Relaxed structures: amorphous W55Co33Ta12

A learned potential made each cell by melting and quenching, and DFT then relaxed it at 0 K.

A cell of the glass, with its volume free (Co32Ta12W54), relaxed in r2SCAN:
98
Lattice="11.2765 0 0 0 11.2765 0 0 0 11.2765" pbc="T T T"
Co 9.962 3.769 0.072
W 7.863 8.79 0.056
W 1.999 1.474 0.254
Co 9.332 10.691 0.409
Co 10.903 1.397 0.48
Ta 0.499 10.286 0.5
Co 1.454 4.436 0.611
Co 6.114 5.291 0.823
Co 3.662 5.765 0.944
W 1.321 7.367 1.097
Co 6.952 10.903 1.07
W 8.366 1.946 1.152
Ta 4.597 0.968 1.417
W 3.15 10.046 1.46
W 5.496 8.576 1.718
Ta 10.429 5.994 1.833
W 8.261 4.489 2.038
W 7.594 7.095 2.142
Ta 11.254 3.078 2.25
W 5.944 3.227 2.199
W 10.209 8.732 2.206
W 3.058 3.226 2.281
Co 3.284 7.716 2.489
Ta 9.946 0.366 2.697
W 1.665 0.755 2.812
W 5.141 5.983 2.896
W 1.854 5.405 3.033
Co 1.276 9.501 3.044
Co 5.531 10.442 3.07
W 7.021 0.995 3.179
W 8.01 9.797 3.42
Co 8.8 2.713 3.748
Co 0.422 7.38 3.907
W 4.214 1.299 4.108
W 3.632 9.916 4.232
Ta 10.499 4.682 4.354
W 9.217 7.414 4.386
W 4.599 4.02 4.48
W 6.309 8.105 4.472
W 7.365 5.128 4.564
W 1.954 3.163 4.694
W 10.713 9.94 4.661
Ta 3.33 7.14 4.76
W 10.984 1.758 4.966
Co 6.601 2.472 5.085
Co 1.688 0.139 5.155
W 8.682 0.653 5.415
Co 1.72 8.899 5.467
W 6.216 10.953 5.543
Co 1.033 5.952 5.628
Co 5.368 6.146 5.642
W 8.709 3.404 6.201
Co 3.151 4.984 6.188
W 8.569 9.179 6.317
Co 3.694 11.157 6.441
W 9.618 5.87 6.549
Co 7.295 7.149 6.616
W 4.806 8.756 6.588
Ta 4.448 2.103 6.667
Co 5.874 4.094 6.689
W 0.293 3.737 6.797
W 11.065 8.197 6.821
Co 11.053 10.902 6.852
W 1.629 1.522 7.275
W 2.495 7.317 7.361
W 10.138 1.649 7.727
Co 8.08 11.024 7.672
Ta 2.03 10.087 7.755
W 7.329 2.087 7.98
W 4.845 6.343 7.998
W 0.567 5.84 8.2
W 5.594 10.951 8.169
W 3.015 3.98 8.276
Ta 7.295 5.238 8.272
W 9.433 7.309 8.742
W 6.87 8.555 8.678
Co 9.64 4.111 8.809
Co 5.258 2.987 8.873
Co 3.915 8.619 9.019
Ta 9.934 10.006 9.094
W 3.451 1.073 9.319
Co 0.596 0.443 9.387
W 0.748 3.122 9.649
Ta 1.071 8.24 9.641
W 9.214 1.551 10.034
Co 5.188 4.979 10.017
W 2.625 5.874 10.003
Co 7.582 10.847 9.962
Co 2.594 10.331 10.327
W 6.132 1.421 10.542
W 7.379 3.655 10.582
W 11.061 5.802 10.56
W 5.558 7.276 10.593
W 5.207 10.078 10.661
W 8.294 6.123 10.816
W 3.767 3.341 11.009
Co 10.23 8.17 11.131
Co 3.37 8.136 11.264

A cell of the glass, with its volume free (Co34Ta12W56), relaxed in r2SCAN:
102
Lattice="11.4079 0 0 0 11.4079 0 0 0 11.4079" pbc="T T T"
W 4.791 5.852 0.045
W 2.382 0.882 0.107
W 7.801 0.766 0.292
W 5.028 1.207 0.344
Co 0.224 10.506 0.301
Co 4.085 10.244 0.432
Ta 9.696 6.745 0.84
W 2.986 7.806 0.804
Co 7.316 3.133 0.899
Co 0.772 3.091 0.963
Co 5.528 8.21 0.986
Ta 7.852 8.856 1.549
W 2.522 5.194 1.567
Co 0.613 7.147 1.572
W 6.917 6.083 1.739
Co 9.039 4.738 1.83
W 5.122 3.929 1.929
Co 6.155 10.594 1.906
Co 0.607 0.896 2.017
W 9.394 11.203 2
W 1.665 9.907 2.084
Ta 9.685 2.463 2.252
W 2.785 2.658 2.31
Co 6.664 1.366 2.515
W 0.104 4.904 2.634
Co 4.424 6.587 2.603
W 10.523 8.914 2.574
W 3.822 0.35 2.69
W 4.191 9.174 2.806
Co 7.421 3.62 3.242
Co 6.269 8.161 3.41
Ta 1.989 7.309 3.489
W 8.562 7.096 3.713
Co 1.725 0.226 4.05
W 0.665 2.649 4.07
Co 10.97 6.92 4.058
W 8.079 10.019 4.139
W 10.631 0.143 4.161
W 5.264 2.595 4.192
W 6.048 5.563 4.186
Ta 3.087 4.639 4.386
W 9.466 4.557 4.438
Co 0.546 9.423 4.465
W 5.535 10.856 4.614
Ta 7.915 1.261 4.726
Co 3.015 2.056 4.797
W 4.226 7.475 5.038
W 2.844 9.729 5.073
Co 9.775 8.797 5.214
Co 0.545 4.95 5.31
Co 7.898 5.948 5.833
W 10.275 2.572 5.947
W 7.215 3.625 5.902
Ta 6.69 8.172 5.873
W 1.318 7.388 6.063
W 0.658 0.3 6.412
W 10.107 6.678 6.528
W 3.225 0.613 6.643
Co 4.13 3.374 6.594
W 9.535 11.23 6.633
W 5.655 1.408 6.68
Co 2.616 5.492 6.728
W 5.172 5.586 6.68
Co 4.669 9.871 6.737
W 1.675 3.014 6.937
Co 11.288 9.245 6.86
W 7.019 10.687 7.275
Co 8.105 1.825 7.467
Co 2.15 9.825 7.569
Ta 3.693 7.854 7.854
W 9.015 4.259 8.012
W 0.206 4.88 8.073
W 7.473 6.415 8.097
Ta 8.985 8.783 8.075
W 6.218 3.732 8.314
Co 6.175 8.557 8.369
W 10.607 2.03 8.454
W 0.766 7.601 8.56
W 3.313 4.73 8.895
W 1.642 0.666 8.954
W 3.835 2.137 9.021
W 11.131 10.368 8.984
W 4.401 10.815 9.016
Co 5.307 6.264 9.182
W 8.743 0.083 9.274
W 6.357 1.222 9.342
W 9.866 6.509 9.517
Co 8.392 2.616 9.924
W 1.283 3.109 9.905
Co 2.729 6.895 9.963
Ta 2.242 9.597 10.229
Co 4.646 8.35 10.263
W 7.304 7.616 10.546
Co 5.525 3.503 10.609
Ta 7.606 4.983 10.59
W 6.431 10.119 10.652
W 10.187 4.054 10.863
W 0.914 5.605 10.85
W 9.508 9.43 10.927
Co 0.297 8.202 10.985
Ta 10.7 1.217 11.089
Co 3.261 3.492 11.322

A cell of the glass, with its volume free (Co32Ta12W54), relaxed in r2SCAN:
98
Lattice="11.2666 0 0 0 11.2666 0 0 0 11.2666" pbc="T T T"
Co 10.698 4.96 0.182
W 0.724 7.192 0.182
W 3.734 11.171 0.215
Co 7.592 10.847 0.363
W 9.96 9.447 0.828
W 1.628 9.556 0.86
W 9.672 0.994 1.023
W 0.61 2.8 0.974
Ta 3.863 2.995 1.012
Co 7.722 8.442 1.124
W 8.905 3.56 1.155
W 1.755 5.149 1.473
W 5.184 7.378 1.485
Ta 6.635 1.549 1.593
Co 1.824 0.926 1.716
W 9.259 6.453 1.687
W 6.516 4.57 2.025
Co 2.709 7.367 2.029
Co 3.896 9.511 2.064
W 6.197 9.936 2.459
Co 0.127 10.662 2.485
W 4.047 0.833 2.742
W 4.174 5.27 2.84
Ta 0.083 7.784 2.76
W 10.946 4.548 3.021
W 8.735 10.788 3.035
W 2.238 3.209 3.331
W 6.94 7.084 3.331
Co 8.984 8.402 3.342
Ta 10.853 1.71 3.513
W 8.185 2.548 3.529
Co 8.562 5.066 3.604
Ta 2.121 9.245 3.818
W 5.227 2.82 3.918
Co 1.842 0.506 4.024
Co 6.481 0.656 4.045
W 1.776 6.152 4.146
Ta 4.464 7.613 4.338
W 4.259 10.476 4.724
W 6.363 4.928 4.895
W 6.845 9.347 4.9
W 11.072 10.393 4.896
W 10.298 6.336 4.995
Co 0.875 3.815 5.296
W 3.224 1.962 5.5
W 3.507 4.87 5.521
Co 0.583 8.125 5.501
Co 9.28 8.989 5.512
Ta 8.752 0.454 5.643
W 9.507 3.473 5.56
Co 7.959 6.841 5.737
Co 7.19 2.487 5.839
W 0.226 1.472 6.132
Ta 5.895 0.538 6.499
W 2.829 7.675 6.622
W 2.296 10.991 6.566
W 5.613 6.613 6.817
W 5.058 3.48 6.958
W 1.101 5.713 6.961
W 4.718 9.401 7.027
Co 9.613 5.491 7.112
Co 7.555 4.422 7.188
W 7.453 9.122 7.344
W 10.118 7.926 7.475
Co 1 9.298 7.544
Co 10.016 10.516 7.571
W 2.266 3.032 7.693
W 11.016 3.621 7.917
W 9.214 1.847 8.024
W 3.591 5.411 8.249
Co 7.84 0.021 8.385
W 3.879 1.038 8.441
W 7.857 6.703 8.448
W 6.547 2.322 8.612
Ta 0.578 0.715 8.694
Co 5.966 5.078 8.983
W 10.851 6.085 9.195
W 1.976 7.326 9.172
W 5.096 7.742 9.171
W 5.765 10.655 9.237
Ta 2.834 9.916 9.256
Co 4.191 3.299 9.586
Ta 8.673 4.32 9.633
W 11.124 9.172 9.712
W 8.041 9.073 9.909
W 1.641 4.326 10.005
Co 9.608 11.172 10.008
Co 10.48 2.46 10.255
Co 2.291 1.796 10.373
Co 8.053 1.706 10.466
Co 5.474 1.348 10.695
Co 9.383 7.184 10.66
W 6.352 3.635 10.923
Ta 4.017 5.667 11.043
Co 0.544 0.194 11.107
W 7.029 6.337 11.158
Co 3.492 8.281 11.155
Co 5.706 9.294 11.227

A cell of the glass, with its volume free (Co34Ta12W56), relaxed in r2SCAN:
102
Lattice="11.4128 0 0 0 11.4128 0 0 0 11.4128" pbc="T T T"
W 10.562 5.302 0.064
W 5.364 6.252 0.089
W 2.97 7.63 0.191
W 9.017 2.732 0.291
W 3.455 3.821 0.289
Co 1.28 10.024 0.308
Co 6.431 3.457 0.632
Co 1.483 5.412 0.677
W 0.302 7.785 0.715
W 2.508 0.837 0.918
Ta 10.914 0.652 1.015
W 9.856 9.626 1.037
Ta 7.839 0.17 1.21
W 5.363 8.763 1.31
W 9.17 7.15 1.529
W 5.147 11.32 2.045
Co 6.859 6.634 2.061
W 2.942 9.564 2.054
W 10.917 3.323 2.161
W 8.412 4.596 2.238
Co 5.212 4.763 2.264
W 4.184 2.397 2.421
Co 1.818 7.116 2.448
Co 1.596 2.336 2.508
Co 0.673 10.543 2.631
Ta 2.569 4.656 2.842
W 7.652 9.142 2.83
Co 9.2 1.686 2.907
W 10.989 5.776 2.895
W 6.886 2.518 3.022
Ta 4.171 6.96 3.013
W 9.636 10.776 3.44
Ta 11.215 8.339 3.501
W 2.568 0.233 3.774
Co 7.139 0.17 3.95
Co 6.135 7.644 4.134
Co 2.24 8.953 4.179
Co 0.684 4.132 4.281
W 6.657 5.115 4.318
Ta 4.977 9.764 4.286
W 8.656 6.872 4.375
W 0.088 1.684 4.509
W 4.842 1.189 4.621
Co 4.887 3.636 4.559
W 9.386 3.743 4.58
Co 2.593 2.651 4.74
Co 1.67 6.474 4.686
W 0.336 10.615 5.267
W 9.017 0.744 5.561
Co 10.102 8.71 5.598
W 7.719 9.478 5.629
W 3.304 4.925 5.738
W 10.796 6.089 5.776
W 7.096 2.527 5.885
W 3.553 7.678 5.873
Co 1.053 8.328 6.122
W 3.027 10.231 6.289
W 6.434 7.142 6.368
W 6.032 11.369 6.51
W 0.867 3.789 6.609
W 8.252 5.136 6.59
Co 4.349 2.283 6.739
Ta 2.071 1.225 6.756
W 5.684 4.416 7.089
Co 10.977 0.807 7.206
W 9.836 2.991 7.163
Co 8.825 7.589 7.248
Co 5.062 9.073 7.25
Ta 1.685 6.298 7.585
W 9.753 10.071 7.675
Co 0.948 10.23 7.709
Co 11.154 8.011 7.918
W 7.986 0.619 8.112
Co 3.21 4.159 8.096
W 4.514 6.523 8.194
Co 5.825 2.016 8.465
W 10.232 5.632 8.478
Ta 7.176 9.279 8.514
Co 0.704 2.373 8.656
W 4.557 11.147 8.664
W 7.81 3.526 8.849
W 7.146 6.42 8.887
Ta 2.594 8.721 8.854
Ta 3.16 2.113 9.472
W 10.145 1.115 9.626
W 1.227 4.546 9.6
W 1.441 0.161 9.672
Co 10.217 3.587 9.694
W 5.311 4.174 9.784
Co 0.798 7.003 9.935
Co 5.098 8.411 9.919
W 11.113 9.765 9.932
Co 3.152 5.886 10.021
W 9.488 7.691 9.993
Co 7.506 1.443 10.345
Co 8.685 10.533 10.296
Co 6.26 10.574 10.707
W 3.74 10.374 10.943
W 7.91 5.387 11.081
Ta 5.224 1.454 11.235
W 0.683 2.678 11.22
W 7.4 8.365 11.289

A cell of the glass, with its volume free (Co32Ta12W54), relaxed in r2SCAN:
98
Lattice="11.2895 0 0 0 11.2895 0 0 0 11.2895" pbc="T T T"
W 10.904 9.647 0.03
W 2.445 5.821 0.118
Co 9.276 7.353 0.243
W 6.573 8.082 0.226
W 4.228 10.146 0.288
Ta 0.338 1.372 0.442
Ta 5.242 5.616 0.538
W 9.092 0.518 0.684
W 6.619 11.134 0.679
Co 4.061 3.481 0.839
Ta 8.268 4.966 0.81
Co 2.97 1.258 1.207
Co 5.42 1.725 1.601
Co 7.743 2.382 1.562
W 3.852 7.926 1.59
Co 10.176 3.049 1.664
W 10.827 5.532 1.766
Ta 8.553 9.169 1.788
W 1.986 10.33 1.872
Ta 1.73 3.528 2
W 0.404 8.06 1.981
Co 10.844 10.663 2.23
Co 6.019 4.069 2.344
Co 5.903 9.373 2.322
W 3.426 5.66 2.702
Ta 6.504 6.683 2.765
Co 0.612 1.37 2.905
Co 7.408 11.248 3.023
W 4.275 0.109 3.213
Co 4.011 2.764 3.175
W 9.422 1.372 3.352
W 8.441 4.231 3.422
W 9.303 6.954 3.448
Co 2.108 7.943 3.69
Co 0.976 5.864 3.793
W 6.662 2.087 3.962
W 11.168 3.573 4.101
W 9.83 9.639 4.065
W 4.17 8.949 4.199
W 7.132 8.791 4.268
W 1.252 10.293 4.403
Ta 2.185 1.667 4.688
Co 2.479 4.084 4.695
Ta 5.028 4.59 4.651
Co 11.283 7.763 5.025
Co 5.468 7.024 5.089
Co 10.952 0.884 5.224
W 6.132 10.924 5.31
Co 8.633 0.083 5.402
W 7.545 5.897 5.443
Co 10.021 5.62 5.467
W 9.163 2.938 5.605
W 3.152 6.502 5.587
W 4.682 1.999 5.759
W 3.561 10.859 6.019
Co 6.683 3.758 6.073
Co 0.977 5.255 6.197
Ta 8.668 8.157 6.276
W 1.974 8.729 6.382
Co 0.724 2.757 6.488
W 10.48 9.931 6.691
W 7.228 1.483 6.852
Ta 5.29 8.653 6.981
W 1.115 0.152 7.231
Ta 3.018 4.144 7.197
W 5.466 5.771 7.485
W 11.106 6.938 7.529
Co 9.748 1.471 7.555
Co 8.479 6.089 7.68
Co 5.38 0.259 7.805
W 10.394 4.212 7.813
Co 7.999 10.391 7.807
W 3.117 1.512 7.951
W 7.878 3.66 8.234
W 2.546 7.008 8.323
W 5.36 3.068 8.383
Co 7.064 7.966 8.639
W 3.394 9.979 8.688
W 0.736 9.181 8.806
Co 1.298 5.009 8.906
W 0.515 2.228 8.981
W 9.443 8.272 9.045
W 10.222 11.218 9.396
W 7.487 1.027 9.522
W 6.019 9.999 9.515
Co 4.079 4.982 9.614
W 6.981 5.75 9.701
Co 9.527 5.525 9.783
Ta 4.618 7.573 9.854
W 1.9 0.053 10.176
W 4.623 1.134 10.277
W 9.309 2.682 10.316
W 2.576 3 10.354
W 0.221 6.895 10.407
Co 8.308 9.766 10.492
W 6.38 3.132 10.925
W 0.094 4.142 10.917
W 2.175 8.55 10.916

A cell of the glass, with its volume free (Co34Ta12W56), relaxed in r2SCAN:
102
Lattice="11.4234 0 0 0 11.4234 0 0 0 11.4234" pbc="T T T"
Co 4.321 4.077 0.12
Ta 0.645 9.741 0.195
W 3.248 10.965 0.209
Ta 10.156 2.954 0.322
W 1.038 1.285 0.391
Ta 8.689 5.667 0.69
W 7.027 3.647 0.879
W 5.418 6.231 0.874
W 3.197 8.277 1.053
W 7.3 10.295 1.078
W 10.076 11.308 1.136
Co 11.192 5.7 1.296
W 5.425 1.619 1.378
Co 2.806 5.783 1.472
Ta 9.446 8.426 1.674
Co 6.562 8.056 1.854
W 8.267 1.455 2.051
Co 0.714 3.733 2.05
W 0.838 7.782 2.088
W 4.831 10.206 2.132
W 2.815 1.862 2.266
Co 4.813 4.177 2.349
W 2.022 10.752 2.578
Co 9.452 3.664 2.672
Co 6.738 5.552 2.849
Co 11.183 9.936 2.813
Ta 11.202 1.451 2.944
Co 6.766 3.108 3.335
W 4.362 6.95 3.318
W 2.813 4.293 3.572
W 10.1 5.826 3.591
Co 1.243 6.105 3.625
W 8.757 10.506 3.634
W 6.225 0.606 3.708
W 8.037 7.436 3.814
Co 4.465 2.31 4.093
W 6.169 9.266 4.18
W 8.726 1.914 4.506
W 0.421 3.696 4.46
W 10.555 8.272 4.476
W 3.739 10.616 4.573
Co 7.899 4.764 4.723
W 1.831 8.42 4.774
W 0.627 10.824 4.945
Ta 5.298 4.503 5.026
W 2.156 1.509 5.077
Co 3.046 6.181 5.334
Co 10.974 1.639 5.467
W 6.264 6.965 5.649
Co 9.839 4.027 5.671
Co 6.72 2.575 5.829
Co 4.062 8.234 5.831
Co 9.801 11.038 5.81
W 7.355 0.057 6.006
Ta 0.469 6.006 6.035
W 4.673 1.146 6.308
W 8.25 9.027 6.303
Ta 2.799 4.004 6.447
W 9.134 6.56 6.453
W 11.111 8.978 6.842
W 5.502 9.922 6.782
Co 0.571 3.068 6.936
W 9.037 2.028 7.076
Ta 2.496 10.325 7.071
W 7.341 4.694 7.242
W 4.547 5.932 7.508
W 0.153 0.505 7.6
W 2.11 7.535 7.643
W 2.679 1.748 7.899
W 5.244 3.206 7.93
Ta 10.27 4.334 8.087
W 6.759 7.373 8.214
Co 9.291 10.888 8.17
W 6.798 1.091 8.384
Co 4.488 8.489 8.376
Co 1.451 5.158 8.619
W 11.01 6.903 8.574
Co 9.09 8.379 8.57
W 4.388 11.322 8.925
W 7.021 9.992 9.086
Co 0.1 9.391 9.169
Co 9.614 1.764 9.272
Co 3.407 3.992 9.259
Co 8.668 6.067 9.321
W 0.664 2.528 9.449
Co 1.735 0.008 9.575
W 8.153 3.653 9.738
W 2.625 9.112 9.751
W 6.108 5.198 9.912
Ta 3.648 6.41 10.112
Co 10.878 0.226 10.164
Co 5.838 2.533 10.302
Co 10.775 5.035 10.376
W 3.449 1.911 10.59
W 9.292 9.832 10.551
W 1.172 7.034 10.812
W 7.53 7.772 10.83
W 5.165 8.97 10.825
Co 5.681 0.068 10.938
W 7.898 1.08 10.941
Co 10.197 7.488 10.899
Ta 1.679 4.21 11.271
